Relaxed structures from a DFT study of Mo((CH3)3CN) adsorbed on Mo/Si-terminated tetragonal MoSi2(110)

They can include metastable forms and reference structures, such as a clean host or a free molecule. Learned potentials proposed many of the starting structures, and made any amorphous part.

A slab (C4H9Mo29NSi56), relaxed in rev-vdW-DF2 with the first 42 atoms held:
99
Lattice="12.0174 0 0 -6.0044 10.4182 0 0 0 25" pbc="T T F"
Si 10.746 0.245 6
Mo 8.155 0.744 6
Si 5.564 1.243 6
Si 3.021 1.733 6
Mo 0.43 2.232 6
Si 9.857 2.732 6
Si 7.314 3.222 6
Mo 4.723 3.721 6
Si 2.132 4.22 6
Si -0.411 4.71 6
Mo -3.002 5.209 6
Si 6.424 5.708 6
Si 3.881 6.198 6
Mo 1.29 6.697 6
Si -1.301 7.197 6
Si -3.844 7.686 6
Mo 5.583 8.186 6
Si 2.992 8.685 6
Si 0.449 9.175 6
Mo -2.142 9.674 6
Si -4.733 10.173 6
Mo 0 0 8.274
Si 9.426 0.499 8.274
Si 6.884 0.989 8.274
Mo 4.293 1.488 8.274
Si 1.702 1.988 8.274
Si -0.841 2.477 8.274
Mo 8.585 2.977 8.274
Si 5.994 3.476 8.274
Si 3.451 3.966 8.274
Mo 0.86 4.465 8.274
Si -1.731 4.964 8.274
Si 7.744 5.454 8.274
Mo 5.153 5.953 8.274
Si 2.562 6.452 8.274
Si 0.019 6.942 8.274
Mo -2.572 7.441 8.274
Si 6.854 7.941 8.274
Si 4.312 8.431 8.274
Mo 1.721 8.93 8.274
Si -0.871 9.429 8.274
Si -3.413 9.919 8.274
Mo 8.154 0.754 10.528
Mo 0.431 2.224 10.534
Mo 4.724 3.724 10.515
Mo 1.29 6.704 10.516
Si -3.848 7.698 10.55
Mo 5.58 8.172 10.496
Mo -2.14 9.692 10.503
Si 10.744 0.225 10.552
Si 5.568 1.245 10.566
Si 3.016 1.742 10.579
Si 9.866 2.733 10.602
Si 7.318 3.221 10.579
Si 2.127 4.219 10.574
Si -0.418 4.71 10.587
Mo 9.014 5.195 10.55
Si 6.426 5.704 10.56
Si 3.874 6.193 10.565
Si -1.297 7.217 10.564
Si 2.991 8.672 10.555
Si 0.446 9.182 10.562
Si -4.725 10.167 10.559
Mo 4.305 1.515 12.714
Mo 0.821 4.467 12.744
Mo 5.154 5.934 12.708
Mo -2.592 7.51 12.697
Mo 1.725 8.927 12.704
Mo 6.015 10.348 12.699
Si 9.412 0.407 12.796
Si 6.919 0.998 12.847
Si -0.777 2.284 12.823
Si 6.004 3.444 12.807
Si 3.455 3.974 12.825
Si 7.72 5.533 12.817
Si 2.532 6.426 12.834
Si 6.833 7.923 12.806
Si 4.331 8.394 12.805
Si -0.894 9.457 12.817
Si -3.387 9.967 12.82
Si 1.709 1.995 12.914
Mo 8.629 2.946 12.875
Si -1.715 5.21 12.856
Si 0.067 6.976 12.869
Mo -1.191 3.734 14.622
N 9.035 3.121 14.847
H 6.558 3.658 15.833
H 7.377 1.248 15.917
C 8.594 3.018 16.238
H 7.672 4.994 16.216
H 9.062 0.891 16.363
C 7.405 3.957 16.469
C 8.215 1.567 16.554
H -1.933 4.51 16.876
H -1.352 2.777 16.954
C 9.8 3.458 17.099
H 7.082 3.917 17.521
H 7.912 1.471 17.608
H 9.572 3.431 18.175

A slab (C4H9Mo29NSi56), relaxed in rev-vdW-DF2 with the first 42 atoms held:
99
Lattice="12.0174 0 0 -6.0044 10.4182 0 0 0 25" pbc="T T F"
Si 10.746 0.245 6
Mo 8.155 0.744 6
Si 5.564 1.243 6
Si 3.021 1.733 6
Mo 0.43 2.232 6
Si 9.857 2.732 6
Si 7.314 3.222 6
Mo 4.723 3.721 6
Si 2.132 4.22 6
Si -0.411 4.71 6
Mo -3.002 5.209 6
Si 6.424 5.708 6
Si 3.881 6.198 6
Mo 1.29 6.697 6
Si -1.301 7.197 6
Si -3.844 7.686 6
Mo 5.583 8.186 6
Si 2.992 8.685 6
Si 0.449 9.175 6
Mo -2.142 9.674 6
Si -4.733 10.173 6
Mo 0 0 8.274
Si 9.426 0.499 8.274
Si 6.884 0.989 8.274
Mo 4.293 1.488 8.274
Si 1.702 1.988 8.274
Si -0.841 2.477 8.274
Mo 8.585 2.977 8.274
Si 5.994 3.476 8.274
Si 3.451 3.966 8.274
Mo 0.86 4.465 8.274
Si -1.731 4.964 8.274
Si 7.744 5.454 8.274
Mo 5.153 5.953 8.274
Si 2.562 6.452 8.274
Si 0.019 6.942 8.274
Mo -2.572 7.441 8.274
Si 6.854 7.941 8.274
Si 4.312 8.431 8.274
Mo 1.721 8.93 8.274
Si -0.871 9.429 8.274
Si -3.413 9.919 8.274
Mo 8.145 0.739 10.515
Mo 4.725 3.723 10.502
Mo 1.295 6.705 10.516
Mo 5.582 8.17 10.498
Mo -2.146 9.69 10.506
Si 10.74 0.21 10.552
Si 5.56 1.246 10.568
Si 3.017 1.748 10.569
Mo 0.445 2.241 10.556
Si 9.844 2.745 10.553
Si 7.311 3.217 10.578
Si 2.127 4.231 10.555
Si -0.419 4.72 10.611
Mo -3 5.207 10.551
Si 6.438 5.701 10.568
Si 3.879 6.2 10.562
Si -1.302 7.216 10.56
Si -3.848 7.693 10.558
Si 2.993 8.677 10.562
Si 0.44 9.186 10.559
Si -4.725 10.172 10.566
Mo 4.273 1.526 12.715
Si -0.976 2.154 12.665
Si 3.463 3.988 12.746
Mo 5.157 5.923 12.7
Mo -2.582 7.508 12.704
Mo 1.703 8.924 12.702
Mo 6.014 10.313 12.705
Si 6.894 1.017 12.836
Mo 8.647 2.952 12.762
Si 5.999 3.474 12.815
Mo 0.846 4.518 12.798
Si 2.545 6.449 12.839
Si 0.036 6.98 12.807
Si 6.838 7.873 12.804
Si 4.329 8.379 12.812
Si -0.898 9.465 12.816
Si -3.402 9.956 12.826
Si 9.34 0.406 12.86
Si -1.745 5.172 12.941
Si 7.763 5.446 12.9
Si 1.69 1.952 13.047
N 0.997 3.022 14.394
Mo -1.049 3.543 14.509
H 3.478 3.944 15.499
H 2.958 1.477 15.668
H 2.183 5.152 15.712
C 1.499 3.084 15.812
C 2.551 4.17 16.047
H 1.31 0.921 16.051
C 2.047 1.719 16.238
H -0.159 4.426 16.408
H -0.53 2.615 16.56
C 0.25 3.413 16.656
H 2.798 4.229 17.12
H 2.302 1.722 17.309
H 0.474 3.46 17.731

A slab (C4H9Mo29NSi56), relaxed in rev-vdW-DF2 with the first 42 atoms held:
99
Lattice="12.0174 0 0 -6.0044 10.4182 0 0 0 25" pbc="T T F"
Si 10.746 0.245 6
Mo 8.155 0.744 6
Si 5.564 1.243 6
Si 3.021 1.733 6
Mo 0.43 2.232 6
Si 9.857 2.732 6
Si 7.314 3.222 6
Mo 4.723 3.721 6
Si 2.132 4.22 6
Si -0.411 4.71 6
Mo -3.002 5.209 6
Si 6.424 5.708 6
Si 3.881 6.198 6
Mo 1.29 6.697 6
Si -1.301 7.197 6
Si -3.844 7.686 6
Mo 5.583 8.186 6
Si 2.992 8.685 6
Si 0.449 9.175 6
Mo -2.142 9.674 6
Si -4.733 10.173 6
Mo 0 0 8.274
Si 9.426 0.499 8.274
Si 6.884 0.989 8.274
Mo 4.293 1.488 8.274
Si 1.702 1.988 8.274
Si -0.841 2.477 8.274
Mo 8.585 2.977 8.274
Si 5.994 3.476 8.274
Si 3.451 3.966 8.274
Mo 0.86 4.465 8.274
Si -1.731 4.964 8.274
Si 7.744 5.454 8.274
Mo 5.153 5.953 8.274
Si 2.562 6.452 8.274
Si 0.019 6.942 8.274
Mo -2.572 7.441 8.274
Si 6.854 7.941 8.274
Si 4.312 8.431 8.274
Mo 1.721 8.93 8.274
Si -0.871 9.429 8.274
Si -3.413 9.919 8.274
Mo 8.157 0.753 10.514
Mo 0.432 2.235 10.495
Mo 4.729 3.73 10.526
Mo 9.009 5.214 10.518
Mo 1.283 6.688 10.538
Mo 5.579 8.172 10.548
Mo -2.135 9.67 10.505
Si -4.722 10.179 10.544
Si 10.743 0.264 10.562
Si 5.573 1.241 10.561
Si 3.021 1.725 10.557
Si 9.854 2.738 10.566
Si 7.306 3.221 10.569
Si 2.129 4.206 10.554
Si -0.426 4.704 10.563
Si 6.422 5.71 10.577
Si 3.874 6.201 10.611
Si -1.296 7.195 10.578
Si -3.844 7.687 10.56
Si 2.994 8.682 10.586
Si 0.455 9.173 10.571
Mo 0.039 0.044 12.685
Mo 4.303 1.478 12.702
Mo 8.569 2.984 12.714
Mo 0.829 4.409 12.7
Mo -2.585 7.457 12.71
Mo 1.749 8.92 12.746
Si 6.896 0.964 12.829
Si 1.687 2 12.819
Si -0.837 2.46 12.806
Si 5.964 3.499 12.842
Si 3.44 3.871 12.796
Si -1.774 4.971 12.839
Si 7.732 5.434 12.814
Si 2.408 6.309 12.85
Si 6.91 8.015 12.819
Si 4.389 8.651 12.832
Si -0.869 9.425 12.808
Si -3.385 9.938 12.799
Si 9.379 0.546 12.877
Mo 5.105 5.945 12.879
Si -0.002 6.941 12.909
Mo 3.365 7.513 14.623
N 4.711 6.176 14.845
H 7.153 5.5 15.846
H 5.306 3.747 15.901
C 5.05 5.878 16.237
H 6.784 7.2 16.231
H 3.647 4.212 16.348
C 4.711 4.415 16.542
C 6.537 6.157 16.479
H 3.097 6.621 16.937
H 4.419 7.885 16.889
C 4.18 6.82 17.098
H 6.797 5.969 17.533
H 4.932 4.181 17.595
H 4.352 6.675 18.174

A slab (C4H9Mo29NSi56), relaxed in rev-vdW-DF2 with the first 42 atoms held:
99
Lattice="12.0174 0 0 -6.0044 10.4182 0 0 0 25" pbc="T T F"
Si 10.746 0.245 6
Mo 8.155 0.744 6
Si 5.564 1.243 6
Si 3.021 1.733 6
Mo 0.43 2.232 6
Si 9.857 2.732 6
Si 7.314 3.222 6
Mo 4.723 3.721 6
Si 2.132 4.22 6
Si -0.411 4.71 6
Mo -3.002 5.209 6
Si 6.424 5.708 6
Si 3.881 6.198 6
Mo 1.29 6.697 6
Si -1.301 7.197 6
Si -3.844 7.686 6
Mo 5.583 8.186 6
Si 2.992 8.685 6
Si 0.449 9.175 6
Mo -2.142 9.674 6
Si -4.733 10.173 6
Mo 0 0 8.274
Si 9.426 0.499 8.274
Si 6.884 0.989 8.274
Mo 4.293 1.488 8.274
Si 1.702 1.988 8.274
Si -0.841 2.477 8.274
Mo 8.585 2.977 8.274
Si 5.994 3.476 8.274
Si 3.451 3.966 8.274
Mo 0.86 4.465 8.274
Si -1.731 4.964 8.274
Si 7.744 5.454 8.274
Mo 5.153 5.953 8.274
Si 2.562 6.452 8.274
Si 0.019 6.942 8.274
Mo -2.572 7.441 8.274
Si 6.854 7.941 8.274
Si 4.312 8.431 8.274
Mo 1.721 8.93 8.274
Si -0.871 9.429 8.274
Si -3.413 9.919 8.274
Mo 8.162 0.74 10.505
Si 5.575 1.25 10.544
Mo 0.432 2.241 10.514
Mo 4.725 3.724 10.495
Mo -2.996 5.218 10.526
Mo 1.285 6.702 10.518
Mo 5.576 8.176 10.538
Mo -2.146 9.661 10.548
Si 10.752 0.244 10.571
Si 3.018 1.752 10.562
Si 9.865 2.729 10.561
Si 7.314 3.213 10.557
Si 2.129 4.227 10.566
Si -0.419 4.71 10.569
Si 6.422 5.694 10.554
Si 3.867 6.193 10.563
Si -1.303 7.198 10.578
Si -3.85 7.69 10.611
Si 2.997 8.684 10.578
Si 0.449 9.176 10.56
Si -4.731 10.17 10.585
Mo 4.332 1.533 12.685
Mo 8.595 2.966 12.702
Mo 0.844 4.472 12.714
Mo 5.121 5.898 12.7
Mo 1.708 8.946 12.71
Mo -5.976 10.408 12.746
Si 9.428 0.495 12.809
Si 6.913 1.008 12.799
Si -0.828 2.451 12.829
Si 5.98 3.489 12.819
Si 3.456 3.948 12.806
Si -1.761 4.989 12.842
Si 7.733 5.36 12.797
Si 2.519 6.459 12.838
Si 0.008 6.923 12.815
Si 6.703 7.796 12.849
Si -0.815 9.503 12.818
Si -3.337 10.141 12.833
Si 1.654 2.035 12.877
Mo -2.619 7.434 12.88
Si 4.292 8.43 12.909
Mo -4.36 9.003 14.622
N -3.001 7.68 14.847
H -0.538 7.08 15.84
H -2.334 5.274 15.913
C -2.649 7.398 16.239
H -0.954 8.77 16.22
H 8.014 5.692 16.365
C -1.17 7.721 16.473
C -2.945 5.927 16.553
H -4.619 8.089 16.946
H -3.335 9.391 16.882
C -3.542 8.32 17.099
H -0.899 7.545 17.526
H -2.712 5.706 17.606
H -3.357 8.189 18.175

A slab (C4H9Mo29NSi56), relaxed in rev-vdW-DF2 with the first 42 atoms held:
99
Lattice="12.0174 0 0 -6.0044 10.4182 0 0 0 25" pbc="T T F"
Si 10.746 0.245 6
Mo 8.155 0.744 6
Si 5.564 1.243 6
Si 3.021 1.733 6
Mo 0.43 2.232 6
Si 9.857 2.732 6
Si 7.314 3.222 6
Mo 4.723 3.721 6
Si 2.132 4.22 6
Si -0.411 4.71 6
Mo -3.002 5.209 6
Si 6.424 5.708 6
Si 3.881 6.198 6
Mo 1.29 6.697 6
Si -1.301 7.197 6
Si -3.844 7.686 6
Mo 5.583 8.186 6
Si 2.992 8.685 6
Si 0.449 9.175 6
Mo -2.142 9.674 6
Si -4.733 10.173 6
Mo 0 0 8.274
Si 9.426 0.499 8.274
Si 6.884 0.989 8.274
Mo 4.293 1.488 8.274
Si 1.702 1.988 8.274
Si -0.841 2.477 8.274
Mo 8.585 2.977 8.274
Si 5.994 3.476 8.274
Si 3.451 3.966 8.274
Mo 0.86 4.465 8.274
Si -1.731 4.964 8.274
Si 7.744 5.454 8.274
Mo 5.153 5.953 8.274
Si 2.562 6.452 8.274
Si 0.019 6.942 8.274
Mo -2.572 7.441 8.274
Si 6.854 7.941 8.274
Si 4.312 8.431 8.274
Mo 1.721 8.93 8.274
Si -0.871 9.429 8.274
Si -3.413 9.919 8.274
Mo 8.159 0.728 10.505
Mo 0.431 2.248 10.498
Mo 4.718 3.714 10.517
Mo 1.288 6.695 10.501
Mo -2.132 9.68 10.515
Si 10.738 0.247 10.567
Si 5.573 1.232 10.559
Si 3.02 1.741 10.562
Si 9.861 2.725 10.558
Si 7.315 3.202 10.56
Si 2.134 4.218 10.562
Si -0.424 4.718 10.568
Mo -3.005 5.211 10.55
Si 6.432 5.698 10.611
Si 3.886 6.187 10.555
Si -1.297 7.201 10.578
Si -3.831 7.674 10.553
Mo 5.568 8.178 10.558
Si 2.996 8.67 10.569
Si 0.453 9.173 10.568
Si -4.727 10.208 10.553
Mo -0.001 0.106 12.706
Mo 4.31 1.494 12.702
Mo 8.595 2.911 12.704
Mo 0.856 4.496 12.7
Si 2.55 6.432 12.745
Si 6.99 8.264 12.668
Mo 1.739 8.893 12.715
Si 9.416 0.463 12.825
Si 6.911 0.954 12.815
Si 1.685 2.04 12.811
Si -0.826 2.545 12.803
Si 5.976 3.439 12.808
Si 3.469 3.969 12.841
Mo 5.167 5.901 12.799
Si 0.014 6.945 12.814
Mo -2.633 7.465 12.762
Si -0.88 9.402 12.835
Si -1.749 4.973 12.9
Si 7.758 5.246 12.934
Si -3.327 10.011 12.86
Si 4.322 8.466 13.049
N 5.022 7.4 14.396
Mo 7.065 6.867 14.508
H 2.497 6.616 15.492
H 3.712 5.325 15.698
H 3.173 9.047 15.71
C 4.527 7.344 15.815
C 3.406 6.326 16.04
H 4.86 9.487 16.078
C 4.074 8.738 16.265
H 6.114 5.902 16.353
C 5.754 6.92 16.648
H 6.574 7.681 16.593
H 3.153 6.275 17.112
H 3.833 8.738 17.34
H 5.522 6.84 17.72
